Relaxed structures from a DFT study of these cases:
- the reaction Zn(NMe3)* + NMe3(g) → Zn(NMe3)2* at a top Zn atom (originally bonded to 4 Cl) on δ-ZnCl2(100)
- the reaction Zn(NMe3)2* + 2 Cl* → Zn vacancy + ZnCl2(NMe3)2(g) at a top Zn atom (originally bonded to 4 Cl) on δ-ZnCl2(100)
- the reaction Zn* + 2 Cl* → Zn vacancy + ZnCl2(g) at a top Zn atom (originally bonded to 4 Cl) on δ-ZnCl2(100)
- the reaction Zn* + 2 Cl* + 2 NMe3(g) → Zn vacancy + ZnCl2(NMe3)2(g) at a top Zn atom (originally bonded to 4 Cl) on δ-ZnCl2(100)
- the vacancy left by removing a top Zn atom (originally bonded to 4 Cl) and 2 Cl on δ-ZnCl2(100)
- the etch reaction ZnCl2(s) + 2 NMe3(g) → ZnCl2(NMe3)2(g) of bulk ZnCl2 (Pna21)
- a top Zn atom (originally bonded to 4 Cl) carrying 1 NMe3 on δ-ZnCl2(100)
- a top Zn atom (originally bonded to 4 Cl) carrying 2 NMe3 on δ-ZnCl2(100)

They can include metastable forms and reference structures, such as a clean host or a free molecule. Learned potentials proposed many of the starting structures, and made any amorphous part.

A slab (C6Cl48H18N2Zn24), relaxed in r2SCAN+rVV10 with the first 25 atoms held:
98
Lattice="14.2558 0 0 6.3256 12.7756 0 0 0 30" pbc="T T F"
Cl 6.195 4.799 6
Cl 2.006 2.344 6.452
Cl 12.91 4.214 7.251
Cl 17.442 6.959 7.283
Cl 15.6 10.086 7.442
Zn 5.166 5.854 7.519
Cl 10.482 6.869 7.508
Cl 8.412 10.094 7.647
Cl 7.174 0.684 7.755
Zn 14.795 3.113 7.762
Cl 14.066 0.387 8.644
Zn 17.054 8.763 8.643
Zn 15.07 12.024 8.582
Zn 12.102 5.801 8.713
Zn 9.831 8.683 8.748
Cl 10.554 0.621 8.873
Cl 4.771 3.65 9.021
Cl 8.427 3.988 9.052
Cl 6.236 7.026 9.148
Cl 18.858 10.069 9.106
Zn 7.963 11.846 9.054
Zn 6.776 2.445 9.185
Cl 13.71 7.322 9.242
Cl 11.514 10.148 9.256
Cl 3.399 0.429 9.473
Zn 18.556 12.197 9.757
Cl 15.278 3.505 9.906
Zn 3.071 2.555 10.13
Zn 7.892 5.875 10.208
Zn 13.284 9.264 10.357
Cl 11.497 4.512 10.507
Cl 16.628 7.687 10.633
Cl 14.748 11.025 10.591
Cl 9.358 7.552 10.696
Cl 6.247 1.29 11.098
Cl 7.818 10.766 11.072
Cl 18.437 12.495 12.011
Cl 3.449 3.323 12.242
Cl 6.971 5.193 12.177
Cl 14.504 5.65 12.348
Cl 5.529 8.586 12.254
Cl 9.257 2.299 12.4
Zn 12.358 4.917 12.553
Zn 17.583 8.199 12.618
Cl 13.017 9.153 12.601
Zn 8.453 11.657 13.083
Zn 7.226 1.401 13.174
Cl 0.702 0.662 13.349
Cl 16.376 9.841 13.608
Cl 11.037 6.377 13.701
Cl 3.934 0.1 13.815
Zn 2.545 1.941 13.778
Cl 12.552 3.102 13.88
Zn 17.906 11.464 13.995
Cl 3.39 6.442 14.084
Zn 10.434 2.339 14.296
Zn 15.626 5.438 14.301
Zn 6.487 8.741 14.287
Cl 8.536 9.718 14.283
Cl 13.886 12.344 14.271
Zn 7.466 4.756 14.363
Zn 12.635 7.837 14.383
Cl 6.133 2.926 14.581
Cl 1.801 3.464 15.348
Cl 5.218 10.387 15.311
Cl 10.893 0.386 15.382
Cl 6.842 6.75 15.41
Cl 9.329 3.997 15.507
Cl 14.271 6.807 15.61
Cl 11.677 9.462 15.65
H 9.671 7.498 16.672
H 14.338 9.683 16.754
H 13.206 11.763 16.908
H 11.828 6.565 17.027
C 9.49 7.49 17.747
C 14.419 9.616 17.837
Zn 11.427 9.576 17.922
H 9.046 6.528 18.026
H 8.811 8.303 18.001
C 13.289 11.732 17.994
C 11.688 6.586 18.106
H 14.412 8.567 18.132
H 15.363 10.074 18.152
H 14.229 12.209 18.291
H 11.271 5.623 18.422
H 12.446 12.258 18.439
N 10.773 7.683 18.464
N 13.281 10.323 18.456
H 12.655 6.733 18.588
Cl 9.92 10.94 18.724
C 10.523 7.671 19.918
C 13.404 10.289 19.923
H 10.056 6.725 20.215
H 9.869 8.504 20.174
H 14.313 10.812 20.242
H 13.46 9.254 20.262
H 12.533 10.772 20.366
H 11.468 7.779 20.451

A slab (C6Cl48H18N2Zn24), relaxed in r2SCAN+rVV10 with the first 25 atoms held:
98
Lattice="14.2558 0 0 6.3256 12.7756 0 0 0 30" pbc="T T F"
Cl 6.195 4.799 6
Cl 2.006 2.344 6.452
Cl 12.91 4.214 7.251
Cl 17.442 6.959 7.283
Cl 15.6 10.086 7.442
Zn 5.166 5.854 7.519
Cl 10.482 6.869 7.508
Cl 8.412 10.094 7.647
Cl 7.174 0.684 7.755
Zn 14.795 3.113 7.762
Cl 14.066 0.387 8.644
Zn 17.054 8.763 8.643
Zn 15.07 12.024 8.582
Zn 12.102 5.801 8.713
Zn 9.831 8.683 8.748
Cl 10.554 0.621 8.873
Cl 4.771 3.65 9.021
Cl 8.427 3.988 9.052
Cl 6.236 7.026 9.148
Cl 18.858 10.069 9.106
Zn 7.963 11.846 9.054
Zn 6.776 2.445 9.185
Cl 13.71 7.322 9.242
Cl 11.514 10.148 9.256
Cl 3.399 0.429 9.473
Cl 15.616 4.118 9.594
Zn 18.581 12.209 9.784
Zn 7.889 5.884 10.184
Zn 2.884 2.532 10.276
Zn 13.295 9.284 10.332
Cl 11.504 4.321 10.387
Cl 14.748 11.017 10.612
Cl 9.377 7.545 10.691
Cl 16.599 7.748 10.688
Cl 7.56 10.749 11.028
Cl 6.265 1.185 11.11
Cl 0.994 1.568 11.75
Cl 18.521 12.466 12.004
Cl 3.772 3.476 12.213
Cl 7.307 4.977 12.216
Cl 5.643 8.308 12.321
Zn 12.267 4.527 12.449
Cl 14.425 5.592 12.38
Cl 9.265 1.723 12.565
Zn 17.661 8.249 12.626
Cl 12.938 9.14 12.629
Zn 8.034 11.534 13.087
Zn 7.069 1.386 13.207
Zn 2.44 2.072 13.388
Cl 11.129 6.175 13.567
Zn 13.152 7.19 13.631
Cl 16.707 10.04 13.582
Cl 3.517 0.061 13.659
Cl 12.649 2.811 13.79
Cl 8.58 9.42 13.993
Cl 3.363 6.459 14.119
Zn 18.608 11.355 14.166
Zn 10.584 2.012 14.349
Zn 7.706 4.617 14.423
Zn 15.705 5.357 14.38
Zn 6.585 8.409 14.393
Cl 13.256 12.257 14.504
Cl 6.481 12.351 14.513
Cl 6.23 2.896 14.684
H 11.286 10.133 14.813
Cl 1.656 3.281 15.179
Cl 11.101 0.147 15.512
Cl 9.561 3.748 15.494
Cl 7.146 6.504 15.564
Cl 14.273 6.797 15.551
Cl 5.087 9.554 15.639
H 12.632 9.465 15.753
C 11.559 9.664 15.755
H 11.007 8.722 15.859
H 9.519 11.402 15.966
H 8.454 1.033 16.315
H 15.171 11.399 16.422
Zn 12.253 12.382 16.633
H 9.216 9.943 16.94
N 11.238 10.573 16.872
C 9.787 10.875 16.878
Cl 4.636 1.207 17.347
C 8.245 1.043 17.381
C 14.971 11.44 17.491
H 7.522 1.829 17.595
H 9.563 11.517 17.726
H 14.568 10.483 17.822
N 13.999 12.513 17.774
H 9.177 1.229 17.926
H 15.912 11.628 18.018
C 11.564 9.903 18.143
H 10.964 8.991 18.247
H 12.618 9.629 18.162
H 11.338 10.57 18.973
C 13.697 12.554 19.216
H 6.605 0.531 19.398
H 13.337 11.581 19.546
H 8.276 0.028 19.782

A slab (C6Cl48H18N2Zn24), relaxed in r2SCAN+rVV10 with the first 25 atoms held:
98
Lattice="14.2558 0 0 6.3256 12.7756 0 0 0 30" pbc="T T F"
Cl 6.195 4.799 6
Cl 2.006 2.344 6.452
Cl 12.91 4.214 7.251
Cl 17.442 6.959 7.283
Cl 15.6 10.086 7.442
Zn 5.166 5.854 7.519
Cl 10.482 6.869 7.508
Cl 8.412 10.094 7.647
Cl 7.174 0.684 7.755
Zn 14.795 3.113 7.762
Cl 14.066 0.387 8.644
Zn 17.054 8.763 8.643
Zn 15.07 12.024 8.582
Zn 12.102 5.801 8.713
Zn 9.831 8.683 8.748
Cl 10.554 0.621 8.873
Cl 4.771 3.65 9.021
Cl 8.427 3.988 9.052
Cl 6.236 7.026 9.148
Cl 18.858 10.069 9.106
Zn 7.963 11.846 9.054
Zn 6.776 2.445 9.185
Cl 13.71 7.322 9.242
Cl 11.514 10.148 9.256
Cl 3.399 0.429 9.473
Zn 18.56 12.202 9.762
Cl 15.355 3.527 9.918
Zn 3.112 2.537 10.248
Zn 7.908 5.885 10.192
Zn 13.237 9.234 10.415
Cl 11.523 4.47 10.452
Cl 16.617 7.614 10.58
Cl 14.733 10.978 10.575
Cl 9.382 7.553 10.685
Cl 7.788 10.722 11.044
Cl 6.254 1.267 11.053
Cl 18.729 12.479 12.022
Cl 7.069 5.278 12.224
Cl 5.46 8.475 12.183
Cl 9.422 2.518 12.27
Cl 14.448 5.762 12.328
Cl 3.515 3.019 12.46
Zn 12.357 4.916 12.504
Zn 17.518 8.13 12.576
Cl 12.956 9.165 12.684
Zn 7.411 1.589 12.969
Zn 8.707 11.348 13.028
Cl 16.378 9.861 13.482
Cl 1.166 0.434 13.574
Cl 10.921 6.307 13.58
Cl 12.652 3.047 13.737
Cl 10.799 11.742 13.81
Cl 14.338 12.461 13.808
Zn 17.949 11.42 13.9
Cl 3.263 6.452 14.119
Cl 8.467 9.289 14.056
Zn 10.544 2.302 14.209
Zn 6.358 8.483 14.236
Zn 2.635 2.03 14.32
Zn 7.656 4.756 14.377
Zn 15.401 5.652 14.375
Zn 12.301 7.897 14.436
Cl 6.321 2.911 14.497
Cl 11.071 0.369 15.319
Cl 5.145 10.177 15.258
Cl 15.658 3.669 15.422
Cl 9.459 3.893 15.523
Cl 6.757 6.596 15.486
Cl 14.067 7.024 15.635
H 13.695 10.885 15.572
H 7.742 11.188 15.796
H 6.968 0.605 15.998
Cl 11.183 9.026 16.035
Cl 3.821 1.271 16.089
Zn 10.782 11.517 16.182
H 1.616 0.02 16.528
C 13.676 10.845 16.657
C 7.85 11.734 16.728
H 8.619 9.247 16.939
C 6.81 0.382 17.049
H 13.467 9.833 16.988
H 14.652 11.164 17.037
N 12.635 11.768 17.187
H 6.961 11.551 17.34
N 9.05 11.251 17.45
H 6.088 1.08 17.465
H 7.764 0.475 17.579
C 8.795 9.843 17.83
H 9.654 9.436 18.36
H 3.107 0.294 18.46
H 7.912 9.802 18.478
C 12.488 11.475 18.625
C 9.158 12.043 18.695
H 12.039 10.49 18.757
H 13.474 11.48 19.103
H 11.873 12.239 19.095
H 8.191 12.041 19.209
H 9.897 11.593 19.353

A slab (C6Cl48H18N2Zn24), relaxed in r2SCAN+rVV10 with the first 25 atoms held:
98
Lattice="14.2558 0 0 6.3256 12.7756 0 0 0 30" pbc="T T F"
Cl 6.195 4.799 6
Cl 2.006 2.344 6.452
Cl 12.91 4.214 7.251
Cl 17.442 6.959 7.283
Cl 15.6 10.086 7.442
Zn 5.166 5.854 7.519
Cl 10.482 6.869 7.508
Cl 8.412 10.094 7.647
Cl 7.174 0.684 7.755
Zn 14.795 3.113 7.762
Cl 14.066 0.387 8.644
Zn 17.054 8.763 8.643
Zn 15.07 12.024 8.582
Zn 12.102 5.801 8.713
Zn 9.831 8.683 8.748
Cl 10.554 0.621 8.873
Cl 4.771 3.65 9.021
Cl 8.427 3.988 9.052
Cl 6.236 7.026 9.148
Cl 18.858 10.069 9.106
Zn 7.963 11.846 9.054
Zn 6.776 2.445 9.185
Cl 13.71 7.322 9.242
Cl 11.514 10.148 9.256
Cl 3.399 0.429 9.473
Cl 15.634 4.139 9.57
Zn 18.582 12.209 9.783
Zn 7.892 5.887 10.175
Zn 2.866 2.529 10.267
Cl 11.516 4.31 10.383
Zn 13.287 9.282 10.352
Cl 14.742 11.018 10.613
Cl 9.383 7.541 10.691
Cl 16.592 7.749 10.683
Cl 7.558 10.739 11.023
Cl 6.277 1.176 11.112
Cl 0.979 1.586 11.726
Cl 18.46 12.466 12.001
Cl 3.77 3.45 12.204
Cl 7.202 5.043 12.196
Cl 14.477 5.558 12.339
Cl 5.622 8.377 12.33
Zn 12.312 4.519 12.433
Cl 9.298 1.879 12.474
Zn 17.645 8.248 12.624
Cl 13.003 9.136 12.678
Zn 8.023 11.475 13.106
Zn 7.14 1.43 13.172
Zn 2.473 1.984 13.355
Cl 11.197 6.194 13.534
Zn 13.243 7.157 13.63
Cl 16.671 10.019 13.597
Cl 9.864 12.756 13.568
Cl 12.678 2.821 13.807
Cl 8.54 9.392 14.049
Cl 3.409 6.426 14.076
Zn 18.572 11.353 14.16
Zn 10.59 2.049 14.294
Zn 15.79 5.246 14.305
Zn 7.679 4.652 14.375
Zn 6.528 8.411 14.422
Cl 6.449 12.347 14.479
Cl 6.22 2.906 14.643
Cl 13.557 12.361 14.561
H 11.212 10.39 14.966
Cl 1.722 3.196 15.159
Cl 9.574 3.838 15.4
Cl 11.013 0.168 15.469
Cl 14.361 6.644 15.525
Cl 7.04 6.481 15.569
H 13.442 9.726 15.584
Cl 5.041 9.574 15.66
C 10.883 10.248 15.995
H 10.535 9.218 16.122
H 10.068 10.939 16.207
H 8.595 1.376 16.465
C 13.091 9.561 16.603
Zn 12.478 12.516 16.621
H 12.718 8.537 16.7
N 12.012 10.514 16.912
Cl 4.364 0.912 17.031
H 15.42 11.88 17.215
H 7.357 2.327 17.302
H 13.928 9.693 17.286
C 8.154 1.598 17.433
N 7.594 0.357 18.002
H 8.928 2.006 18.093
C 15.004 12.152 18.184
C 11.55 10.313 18.297
H 11.133 9.305 18.413
H 10.785 11.053 18.529
H 14.614 11.266 18.682
H 15.801 12.58 18.803
H 12.389 10.424 18.984
H 6.161 1.375 19.151
C 6.975 0.669 19.303
H 12.899 12.536 19.749
H 7.724 1.098 19.978

A slab (C6Cl48H18N2Zn24), relaxed in r2SCAN+rVV10 with the first 25 atoms held:
98
Lattice="14.2558 0 0 6.3256 12.7756 0 0 0 30" pbc="T T F"
Cl 6.195 4.799 6
Cl 2.006 2.344 6.452
Cl 12.91 4.214 7.251
Cl 17.442 6.959 7.283
Cl 15.6 10.086 7.442
Zn 5.166 5.854 7.519
Cl 10.482 6.869 7.508
Cl 8.412 10.094 7.647
Cl 7.174 0.684 7.755
Zn 14.795 3.113 7.762
Cl 14.066 0.387 8.644
Zn 17.054 8.763 8.643
Zn 15.07 12.024 8.582
Zn 12.102 5.801 8.713
Zn 9.831 8.683 8.748
Cl 10.554 0.621 8.873
Cl 4.771 3.65 9.021
Cl 8.427 3.988 9.052
Cl 6.236 7.026 9.148
Cl 18.858 10.069 9.106
Zn 7.963 11.846 9.054
Zn 6.776 2.445 9.185
Cl 13.71 7.322 9.242
Cl 11.514 10.148 9.256
Cl 3.399 0.429 9.473
Zn 18.578 12.203 9.734
Cl 15.389 3.668 9.835
Zn 7.934 5.9 10.127
Zn 3.059 2.539 10.177
Zn 13.259 9.258 10.412
Cl 11.498 4.477 10.488
Cl 14.697 11.051 10.598
Cl 9.395 7.553 10.676
Cl 16.588 7.795 10.705
Cl 7.629 10.681 11
Cl 6.277 1.266 11.071
Cl 18.12 12.68 11.905
Cl 0.702 1.045 12.258
Cl 3.608 3.22 12.276
Cl 5.474 8.54 12.318
Cl 7.407 5.539 12.442
Cl 14.529 5.48 12.364
Cl 9.232 2.444 12.514
Zn 12.363 4.85 12.546
Cl 13.51 8.807 12.63
Zn 17.534 8.145 12.737
Zn 7.304 1.296 13.105
Zn 7.719 11.625 13.093
Zn 2.277 1.946 13.589
Cl 11.008 6.32 13.64
Zn 7.116 7.679 13.6
Cl 12.55 3.049 13.912
Cl 8.647 9.244 13.857
Zn 18.156 11.656 13.92
Cl 16.743 9.882 13.962
Cl 3.279 6.351 14.144
Cl 13.848 12.168 14.069
Cl 9.487 12.684 14.2
Zn 10.468 2.314 14.397
Zn 15.479 5.401 14.412
Zn 12.587 7.757 14.417
Cl 6.161 2.769 14.548
Zn 7.556 4.501 14.638
Cl 6.01 11.308 14.658
Cl 15.873 3.328 15.287
Cl 10.825 0.334 15.42
Cl 6.821 6.473 15.54
Cl 11.666 9.49 15.517
Cl 14.123 6.686 15.727
Cl 9.413 3.854 15.761
H 9.191 10.667 16.308
H 14.128 10.707 16.4
H 12.285 12.262 16.354
H 9.227 8.324 16.724
C 9.031 10.858 17.367
C 12.454 12.455 17.412
H 6.869 0.482 17.504
C 14.249 10.841 17.473
H 7.953 10.879 17.565
H 14.986 11.633 17.645
H 9.459 11.826 17.625
C 9.081 8.493 17.79
Zn 11.712 9.596 17.814
H 14.588 9.912 17.93
H 11.527 12.774 17.889
H 8.006 8.5 18.005
N 12.948 11.229 18.071
N 9.676 9.796 18.162
H 9.567 7.7 18.357
Cl 12.44 7.961 19.052
C 13.14 11.472 19.512
C 9.459 10.038 19.599
H 13.879 12.266 19.665
H 8.389 10.011 19.832
H 9.85 11.021 19.865
H 13.481 10.554 19.988
H 12.196 11.779 19.962
H 9.98 9.274 20.175

A slab (C6Cl48H18N2Zn24), relaxed in r2SCAN+rVV10 with the first 25 atoms held:
98
Lattice="14.2558 0 0 6.3256 12.7756 0 0 0 30" pbc="T T F"
Cl 6.195 4.799 6
Cl 2.006 2.344 6.452
Cl 12.91 4.214 7.251
Cl 17.442 6.959 7.283
Cl 15.6 10.086 7.442
Zn 5.166 5.854 7.519
Cl 10.482 6.869 7.508
Cl 8.412 10.094 7.647
Cl 7.174 0.684 7.755
Zn 14.795 3.113 7.762
Cl 14.066 0.387 8.644
Zn 17.054 8.763 8.643
Zn 15.07 12.024 8.582
Zn 12.102 5.801 8.713
Zn 9.831 8.683 8.748
Cl 10.554 0.621 8.873
Cl 4.771 3.65 9.021
Cl 8.427 3.988 9.052
Cl 6.236 7.026 9.148
Cl 18.858 10.069 9.106
Zn 7.963 11.846 9.054
Zn 6.776 2.445 9.185
Cl 13.71 7.322 9.242
Cl 11.514 10.148 9.256
Cl 3.399 0.429 9.473
Zn 18.56 12.2 9.792
Cl 15.349 3.553 9.915
Zn 3.087 2.543 10.216
Zn 7.762 5.787 10.299
Zn 13.266 9.234 10.378
Cl 11.584 4.519 10.498
Cl 16.627 7.682 10.628
Cl 14.746 10.986 10.589
Cl 9.303 7.445 10.698
Cl 7.98 10.726 11.065
Cl 6.562 1.345 11.159
Cl 6.115 5.284 11.849
Cl 18.999 12.287 12.026
Cl 5.597 8.644 12.159
Cl 3.535 2.904 12.441
Cl 14.416 5.759 12.363
Cl 9.095 4.158 12.626
Zn 12.331 4.851 12.633
Zn 17.671 8.175 12.564
Cl 12.805 9.186 12.598
Zn 7.905 2.178 12.762
Zn 8.873 11.398 13.043
Cl 9.506 0.675 13.135
Cl 12.572 2.766 13.451
Cl 16.59 9.923 13.551
Cl 10.945 11.998 13.732
Cl 1.189 0.317 13.766
Zn 7.221 4.895 13.784
Cl 3.428 6.393 13.987
Zn 18.348 11.287 14.009
Cl 11.222 6.203 14.078
Zn 6.654 8.522 14.137
Cl 8.758 9.349 14.098
Zn 2.57 2.051 14.317
Zn 15.538 5.711 14.321
Cl 6.496 2.847 14.445
Zn 12.613 7.936 14.475
Zn 10.804 1.931 14.646
H 7.181 0.162 14.953
H 13.81 11.211 15.246
Cl 15.551 3.698 15.334
Cl 7.024 6.555 15.255
Cl 5.418 9.941 15.396
Cl 11.794 0.071 15.63
Cl 14.499 7.297 15.597
C 13.838 12.207 15.687
Cl 11.658 9.369 15.934
H 14.862 12.449 15.991
Cl 3.86 1.462 16.071
Cl 9.7 3.113 16.076
H 7.969 11.124 16.126
Zn 11.017 11.816 16.119
H 1.8 0.005 16.749
H 6.432 1.59 16.739
N 12.936 12.261 16.864
C 8.164 11.728 17.009
H 9.221 9.335 17.152
H 13.452 10.293 17.445
C 6.713 0.837 17.465
N 9.502 11.389 17.55
H 7.747 1.017 17.776
H 7.399 11.508 17.761
C 13.43 11.292 17.868
C 9.453 9.979 17.996
H 14.439 11.582 18.178
H 6.054 0.903 18.33
H 10.415 9.682 18.41
H 3.439 0.506 18.45
H 12.78 11.301 18.743
C 9.753 12.233 18.739
H 8.676 9.877 18.762
H 10.708 11.96 19.186
H 8.962 12.071 19.478

A slab (C6Cl48H18N2Zn24), relaxed in r2SCAN+rVV10 with the first 25 atoms held:
98
Lattice="14.2558 0 0 6.3256 12.7756 0 0 0 30" pbc="T T F"
Cl 6.195 4.799 6
Cl 2.006 2.344 6.452
Cl 12.91 4.214 7.251
Cl 17.442 6.959 7.283
Cl 15.6 10.086 7.442
Zn 5.166 5.854 7.519
Cl 10.482 6.869 7.508
Cl 8.412 10.094 7.647
Cl 7.174 0.684 7.755
Zn 14.795 3.113 7.762
Cl 14.066 0.387 8.644
Zn 17.054 8.763 8.643
Zn 15.07 12.024 8.582
Zn 12.102 5.801 8.713
Zn 9.831 8.683 8.748
Cl 10.554 0.621 8.873
Cl 4.771 3.65 9.021
Cl 8.427 3.988 9.052
Cl 6.236 7.026 9.148
Cl 18.858 10.069 9.106
Zn 7.963 11.846 9.054
Zn 6.776 2.445 9.185
Cl 13.71 7.322 9.242
Cl 11.514 10.148 9.256
Cl 3.399 0.429 9.473
Zn 18.568 12.204 9.789
Cl 15.37 3.579 9.89
Zn 3.101 2.539 10.222
Zn 7.754 5.774 10.319
Zn 13.28 9.254 10.348
Cl 11.796 4.451 10.512
Cl 16.645 7.632 10.62
Cl 14.74 11.004 10.601
Cl 9.301 7.463 10.689
Cl 7.743 10.718 11.015
Cl 6.42 1.316 11.159
Cl 6.044 5.257 11.809
Cl 18.956 12.332 12.045
Cl 5.608 8.613 12.185
Cl 3.337 3.025 12.446
Cl 9.05 4.376 12.491
Cl 14.586 5.577 12.52
Zn 17.691 8.084 12.562
Cl 12.884 9.043 12.591
Cl 9.617 1.075 12.654
Zn 11.329 4.608 12.739
Zn 8.57 11.448 12.979
Cl 10.545 12.497 13.111
Zn 7.455 1.385 13.19
Cl 16.563 9.836 13.501
Cl 12.515 2.927 13.644
Zn 7.175 4.88 13.715
Zn 13.384 7.128 13.665
Zn 18.29 11.236 13.96
Cl 1.022 0.26 14.075
Cl 3.605 6.393 14.079
Cl 11.3 6.375 14.148
Cl 8.768 9.437 14.077
Zn 2.917 1.576 14.193
Zn 6.676 8.55 14.166
Cl 6.314 2.918 14.447
Zn 15.85 5.381 14.426
Zn 10.695 1.86 14.544
H 11.238 10.435 14.825
Cl 13.739 12.466 14.82
Cl 7.108 6.554 15.213
H 12.876 9.904 15.225
Cl 5.438 10.023 15.37
Cl 1.815 3.441 15.465
Cl 14.634 7.069 15.571
C 11.845 9.922 15.567
Cl 17.723 12.729 15.584
H 11.476 8.899 15.695
Cl 9.583 3.185 15.876
Cl 3.908 0.982 16.291
Zn 12.199 12.644 16.461
H 9.697 10.921 16.71
N 11.78 10.641 16.861
H 7.327 2.549 16.97
H 8.701 0.661 17.365
H 13.757 10.117 17.369
C 10.416 10.506 17.414
H 10.185 9.449 17.58
H 5.688 2.648 17.66
C 6.711 2.32 17.835
H 12.535 8.925 17.844
C 12.751 9.996 17.768
N 6.728 0.858 18.078
C 8.133 0.434 18.266
H 10.343 11.048 18.357
H 14.499 12.14 18.465
H 7.122 2.836 18.71
H 12.691 10.436 18.763
H 4.913 0.898 19.138
H 8.576 0.974 19.11
C 5.945 0.586 19.297
H 12.297 12.299 19.533
H 6.362 1.143 20.143

A molecule (C6Cl2H18N2Zn), relaxed in r2SCAN+rVV10:
29
C6Cl2H18N2Zn
Zn -0.182 0.018 -1.146
Cl 1.322 1.121 -2.311
Cl -1.98 -1.053 -1.822
N -0.964 1.498 0.155
C -1.912 0.939 1.13
C -1.686 2.401 -0.763
C 0.095 2.25 0.842
H -2.653 0.341 0.602
H -2.41 1.74 1.688
H -1.377 0.303 1.835
H -2.143 3.224 -0.202
H -2.458 1.835 -1.282
H -0.983 2.799 -1.494
H -0.328 3.101 1.39
H 0.814 2.605 0.106
H 0.604 1.597 1.552
N 0.957 -1.497 -0.2
C 1.355 -2.366 -1.325
C 0.159 -2.277 0.757
C 2.162 -0.964 0.452
H 0.459 -2.745 -1.814
H 1.961 -3.204 -0.96
H 1.932 -1.778 -2.038
H 0.727 -3.142 1.12
H -0.753 -2.614 0.267
H -0.105 -1.651 1.609
H 2.805 -1.78 0.803
H 1.874 -0.354 1.308
H 2.706 -0.345 -0.259
